Relaxed structures from a DFT study of Ruddlesden-Popper Sr5Ti4O13; (001) film at +0.5% biaxial strain

They can include metastable forms, forms that only their symmetry keeps from distorting, and reference structures, such as a clean host or a free molecule. Many lattices were held, and may come from another functional. Learned potentials proposed many of the starting structures, and made any amorphous part.

A crystal, started in the Ruddlesden–Popper n = 4 structure (Sr5Ti4O13), loosely relaxed in PBEsol while clamped as a (001) film:
{"group": "Cm", "cell": {"a": 5.523, "b": 35.662, "c": 5.523, "beta": 90.0}, "sites": [["O", "2a", 0.0242, 0, 0.9972], ["O", "2a", 0.4822, 0, 0.4978], ["O", "4b", 0.0154, 0.2185, 0.9974], ["O", "4b", 0.0212, 0.3912, 0.4973], ["O", "4b", 0.251, 0.3351, 0.2473], ["O", "4b", 0.251, 0.1616, 0.2478], ["O", "4b", 0.2512, 0.3352, 0.7476], ["O", "4b", 0.2512, 0.1615, 0.7475], ["O", "4b", 0.252, 0.0566, 0.7467], ["O", "4b", 0.252, 0.4478, 0.7485], ["O", "4b", 0.2541, 0.0566, 0.2464], ["O", "4b", 0.2541, 0.4478, 0.2488], ["O", "4b", 0.484, 0.3912, 0.9979], ["O", "4b", 0.4877, 0.2184, 0.4977], ["Sr", "2a", 0.4944, 0.5, 0.4982], ["Sr", "2a", 0.4944, 0, 0.998], ["Sr", "4b", 0.0022, 0.2126, 0.4975], ["Sr", "4b", 0.495, 0.2126, 0.9974], ["Sr", "4b", 0.4954, 0.3922, 0.4975], ["Sr", "4b", 0.4962, 0.1079, 0.9974], ["Ti", "4b", 0.4918, 0.0546, 0.4977], ["Ti", "4b", 0.4922, 0.4455, 0.9979], ["Ti", "4b", 0.4962, 0.3357, 0.9974], ["Ti", "4b", 0.4974, 0.1642, 0.4974]]}

A crystal, started in the Ruddlesden–Popper n = 4 structure (Sr5Ti4O13), relaxed in PBEsol while clamped as a (001) film:
{"group": "Cc", "cell": {"a": 35.69, "b": 5.523, "c": 5.523, "beta": 90.05}, "sites": [["O", "4a", 0.0269, 0.2593, 0.4933], ["O", "4a", 0.081, 0.0022, 0.7467], ["O", "4a", 0.0832, 0.4985, 0.2429], ["O", "4a", 0.1365, 0.238, 0.4917], ["O", "4a", 0.1896, 0.4833, 0.7592], ["O", "4a", 0.1923, 0.0164, 0.2261], ["O", "4a", 0.2454, 0.263, 0.4914], ["O", "4a", 0.2985, 0.0167, 0.7592], ["O", "4a", 0.3011, 0.4834, 0.2259], ["O", "4a", 0.3542, 0.2384, 0.493], ["O", "4a", 0.4076, 0.4976, 0.7471], ["O", "4a", 0.4097, 0.0021, 0.2427], ["O", "4a", 0.4639, 0.259, 0.4946], ["Sr", "4a", 0.0328, 0.2525, 0.9989], ["Sr", "4a", 0.1373, 0.2502, 0.0043], ["Sr", "4a", 0.2454, 0.2507, 0.0036], ["Sr", "4a", 0.3535, 0.2488, 0.9996], ["Sr", "4a", 0.458, 0.2524, 0.9973], ["Ti", "4a", 0.0811, 0.2496, 0.5015], ["Ti", "4a", 0.1908, 0.2492, 0.5069], ["Ti", "4a", 0.2999, 0.2508, 0.5049], ["Ti", "4a", 0.4097, 0.2497, 0.4986]]}

A crystal, started in the Ruddlesden–Popper n = 4 structure (Sr5Ti4O13), relaxed in LDA while clamped as a (001) film:
{"group": "C2/c", "cell": {"a": 35.369, "b": 5.469, "c": 5.469, "beta": 90.08}, "sites": [["O", "4e", 0, 0.2317, 0.75], ["O", "8f", 0.0526, 0.482, 0.0182], ["O", "8f", 0.0564, 0.0179, 0.4823], ["O", "8f", 0.1089, 0.2667, 0.7512], ["O", "8f", 0.1617, 0.0021, 0.002], ["O", "8f", 0.1647, 0.4977, 0.4976], ["O", "8f", 0.2186, 0.2375, 0.751], ["Sr", "4e", 0, 0.2491, 0.25], ["Sr", "8f", 0.1081, 0.2504, 0.2457], ["Sr", "8f", 0.2127, 0.2468, 0.2487], ["Ti", "8f", 0.0546, 0.2501, 0.7472], ["Ti", "8f", 0.1643, 0.2505, 0.7476]]}
